Relaxed structures: amorphous As5Te45Se43S7

A learned potential made each cell by melting and quenching, and DFT then relaxed it at 0 K.

A cell of the glass, with its volume free (As6S7Se43Te45), relaxed in r2SCAN+rVV10:
101
Lattice="14.889 0 0 0 14.889 0 0 0 14.889" pbc="T T T"
Se 8.722 12.28 0.207
Te 3.731 0.253 0.287
Se 6.338 8.664 0.332
Se 0.976 12.608 0.327
As 4.039 9.198 0.384
Te 10.418 10.432 0.44
Te 11.534 6.766 0.61
Te 10.132 4.142 1.306
Te 0.057 9.318 1.291
Te 14.491 6.5 1.372
Te 11.795 0.17 1.493
Se 4.813 13.312 1.71
Te 9.088 1.399 1.794
Se 2.262 6.111 2.048
As 2.246 3.714 2.166
Te 13.789 3.395 2.306
Te 0.94 14.319 2.273
Se 4.681 3.55 2.465
S 3.805 9.56 2.622
Te 12.35 12.232 2.679
Se 6.024 14.786 3.171
S 6.591 7.431 3.298
Se 5.871 9.632 3.415
Se 13.563 9.995 3.619
Te 10.957 7.331 3.837
Te 12.626 1.203 3.937
Te 4.445 1.602 4.137
Se 8.847 1.878 4.197
Te 10.153 4.627 4.167
Se 1.964 12.936 4.182
Te 8.963 10.627 4.346
Te 13.685 7.197 4.518
Te 8.98 13.328 4.539
Se 3.716 6.088 4.717
Se 13.408 4.553 5.045
Se 7.364 6.754 5.196
Te 11.719 13.461 5.21
Se 0.772 4.257 5.816
Se 2.628 9.566 5.788
Te 1.744 7.093 6.124
Te 0.271 13.201 6.091
Te 14.273 10.51 6.539
Te 5.383 5.776 6.592
Se 5.107 11.657 6.603
As 4.751 9.335 6.809
Se 8.645 9.853 6.802
S 10.902 0.688 7.006
Se 13.727 7.64 7.079
Te 7.033 0.06 7.184
Se 6.043 2.513 7.177
Te 13.299 2.072 7.678
Te 7.398 11.809 7.925
Se 2.281 0.201 7.987
Te 10.919 3.6 8.044
Se 0.204 3.928 8.166
Se 8.29 5.359 8.235
Te 11.137 7.671 8.457
As 9.752 0.361 8.921
S 0.261 10.197 8.867
S 13.545 13.32 9.078
Se 2.469 12.907 9.207
Se 9.932 12.879 9.168
Se 4.229 9.245 9.258
Se 5.954 14.144 9.332
Te 6.784 3.591 9.395
Se 11.849 5.478 9.546
Te 3.256 1.859 9.59
Te 5.269 7.001 9.694
Te 8.598 7.575 9.775
As 0.149 12.042 10.057
Se 11.457 0.808 10.761
Se 3.169 5.825 10.817
S 0.007 6.975 10.753
Te 14.198 3.236 10.996
As 12.114 13.423 10.995
Se 9.205 10.194 11.23
Se 3.207 13.512 11.342
Te 7.905 14.095 11.337
Te 1.308 1.346 11.473
S 4.27 4.306 11.949
Se 9.053 3.294 12.048
Te 6.77 10.85 11.99
Se 6.009 0.912 12.096
Se 0.524 5.253 12.09
Te 14.06 8.611 12.3
Te 2.163 11.04 12.523
Se 13.817 14.222 12.629
Se 8.185 5.358 12.666
Te 5.99 8.269 12.671
Te 9.941 8.654 13.147
Se 11.962 5.672 13.165
Te 11.346 3.22 13.365
Se 1.347 8.659 13.669
Te 9.899 14.065 13.657
Te 4.586 5.417 14.105
Se 4.174 11.394 14.124
Te 13.478 12.281 14.308
Se 5.845 1.46 14.361
Se 1.948 3.227 14.669
Se 7.008 4.796 14.676
Te 14.532 1.969 14.872

A cell of the glass, with its volume free (As6S7Se43Te45), relaxed in r2SCAN+rVV10:
101
Lattice="14.8137 0 0 0 14.8137 0 0 0 14.8137" pbc="T T T"
Se 3.145 12.305 0.049
S 13.814 12.44 0.444
Se 8.246 14.465 0.441
Se 13.649 10.295 0.46
As 6.257 8.727 0.656
As 12.848 5.121 0.821
S 13.893 7.191 0.828
As 6.085 13.414 0.821
Te 11.353 1.953 1.11
Se 3.955 9.178 1.247
Te 10.065 8.395 1.333
Te 3.319 2.947 1.498
Se 6.682 6.507 1.637
Se 0.907 6.628 1.933
S 7.183 11.764 2.048
Se 9.166 3.002 2.32
Te 1.63 11.391 2.366
Se 10.836 12.959 2.503
Te 3.27 0.573 2.972
S 12.321 5.211 3.019
Te 12.966 9.543 3.011
As 4.518 6.166 3.124
Te 6.039 0.885 3.296
Se 14.578 0.072 3.514
Te 8.44 7.747 3.506
Te 5.717 10.42 3.498
Se 12.543 11.971 3.768
Se 13.839 3.902 3.883
Se 2.463 4.361 3.94
Te 3.602 12.224 4.062
Te 12.616 1.606 4.222
Te 8.891 12.986 4.197
S 5.883 4.765 4.27
Se 9.938 3.404 4.494
Te 0.394 10 4.59
Se 4.104 8.018 4.699
Se 4.223 3.526 5.235
Se 9.884 9.34 5.296
Se 6.254 14.046 5.265
Se 0.965 14.561 5.536
Se 8.785 1.88 5.876
Se 11.349 5.997 6.101
Te 1.007 6.283 6.167
Te 10.071 14.492 6.175
Te 12.319 8.363 6.701
Te 7.906 8.823 6.835
Te 6.366 11.196 6.973
Te 4.439 14.04 7.144
Se 0.878 3.958 7.218
Te 3.579 7.205 7.159
Te 13.758 14.32 7.213
Se 7.037 5.553 7.25
Te 12.161 4.217 7.705
Se 6.435 3.319 7.761
Se 14.476 7.574 7.991
Se 1.634 11.65 8.021
Te 13.532 11.578 8.143
Te 3.919 3.512 8.282
Se 10.88 11.67 8.265
Se 5.574 0.513 8.984
Se 11.461 0.365 9.1
Te 0.461 1.169 9.063
Te 9.971 3.751 9.314
Te 9.749 7.767 9.287
Se 5.53 8.256 9.271
Te 2.076 9.837 9.619
Te 7.243 6.463 9.696
Te 6.575 11.482 9.712
Te 7.665 13.971 9.76
Te 0.437 5.125 10.043
Se 2.567 6.494 10.007
As 10.654 13.082 10.165
Te 12.959 1.377 10.891
Se 3.297 13.38 11.036
Te 4.243 2.747 11.103
Te 10.497 5.721 11.133
Se 1.279 2.977 11.198
Se 6.931 2.765 11.374
Te 13.21 8.16 11.451
Se 0.275 9.855 11.596
Te 12.779 12.418 11.577
Se 3.162 11.175 11.711
Se 1.432 14.397 12.023
Te 4.582 5.447 12.183
Te 9.621 9.948 12.152
Se 10.439 1.024 12.265
Se 14.419 6.127 12.376
Se 8.15 7.883 12.728
Te 5.605 8.351 12.947
As 8.449 13.066 13.27
Se 6.165 12.344 13.421
Te 6.712 4.106 13.549
Se 10.201 2.84 13.721
Te 11.962 13.826 14.004
Se 2.712 8.37 14.126
Se 4.249 1.396 14.243
S 9.588 11.265 14.193
S 13.497 0.735 14.376
Te 2.244 14.611 14.566
Te 10.565 6.092 14.728
Te 2.443 5.878 14.772

A cell of the glass, with its volume free (As6S7Se43Te45), relaxed in r2SCAN+rVV10:
101
Lattice="14.8164 0 0 0 14.8164 0 0 0 14.8164" pbc="T T T"
Se 10.776 12.627 0.149
S 5.652 1.992 0.163
Se 2.174 14.782 0.316
Se 9.155 9.133 0.492
As 4.323 11.896 0.598
Te 8.457 4.821 0.704
Se 7.505 1.164 1.036
As 7.791 12.13 1.008
Te 14.095 8.108 1.241
Te 5.635 6.328 1.308
Te 2.068 10.761 1.516
Se 6.005 10.669 1.829
Te 13.248 0.402 2.025
Te 11.99 3.594 2.233
Se 6.763 14.057 2.152
Se 3.098 0.668 2.326
Se 11.059 6.016 2.485
Te 11.012 9.755 2.464
Te 2.144 7.562 2.569
Se 1.922 4.979 2.756
Se 13.269 11.094 2.883
Se 4.776 7.88 3.091
Se 5.379 3.697 3.529
S 9.506 11.302 3.628
Te 13.109 6.916 3.761
S 11.829 14.346 3.779
As 10.232 1.16 3.858
Te 7.88 3.706 4.008
Te 2.613 11.739 4.376
Te 1.892 14.455 4.398
Te 8.266 6.397 4.674
Se 0.389 2.547 4.783
Se 8.279 9.908 4.783
Se 11.351 3.012 4.857
As 0.93 4.914 4.93
Se 5.066 11.321 4.889
Se 13.503 11.338 5.218
S 5.681 -0.001 5.421
As 7.599 13.709 5.407
Te 4.167 2.881 5.649
Te 5.859 6.88 5.875
Te 14.621 9.167 5.938
Se 9.344 0.519 6.018
Se 11.759 6.112 6.166
Se 2.913 4.923 6.388
Te 9.66 9.479 7.006
Te 10.187 12.161 7.037
Se 3.215 9.103 7.123
Te 14.277 2.565 7.213
Te 4.972 11.018 7.523
Se 0.688 13.813 7.566
Te 7.372 2.242 7.818
Te 12.951 7.566 7.805
Se 7.664 13.005 7.771
Te 13.118 14.621 7.823
Te 4.998 14.147 7.904
Te 9.748 3.8 8.008
Se 0.256 6.216 8.12
Se 6.003 5.752 8.231
Te 1.278 10.11 8.473
Te 1.645 1.432 8.644
Te 8.243 6.791 9.183
Te 12.381 12.133 9.313
Se 10.418 0.634 9.799
S 2.117 3.763 9.825
Te 6.409 8.821 9.946
Te 5.98 3.103 10.016
Se 13.354 3.713 9.997
Se 7.864 10.88 10.228
Te 3.343 10.643 10.387
Te 10.334 8.817 10.508
Se 5.129 13.743 10.582
Te 9.57 4.411 10.671
Te 1.149 6.776 10.705
Se 14.567 12.204 10.893
Se 2.913 13.11 10.916
Se 10.739 13.442 10.891
Se 11.968 6.925 11.147
Te 13.961 8.598 11.228
Te 11.756 2.358 11.381
As 0.7 3.644 11.51
Se 7.127 1.595 11.793
Te 0.62 1.002 11.902
S 4.682 6.907 12.33
Te 8.697 10.412 12.701
Se 5.068 4.839 12.776
Se 5.294 0.881 13.092
Se 14.091 12.855 13.086
Se 8.089 6.232 13.317
Te 1.895 9.938 13.465
S 4.248 10.652 13.514
Te 2.139 6.811 13.635
Se 7.01 12.386 13.555
Te 2.798 3.949 13.719
Se 9.84 3.324 13.932
Se 12.102 3.942 14.226
Te 6.831 8.252 14.276
Te 12.796 11.003 14.26
Se 14.484 6.198 14.404
Se 0.435 1.528 14.484
Te 11.513 0.146 14.661
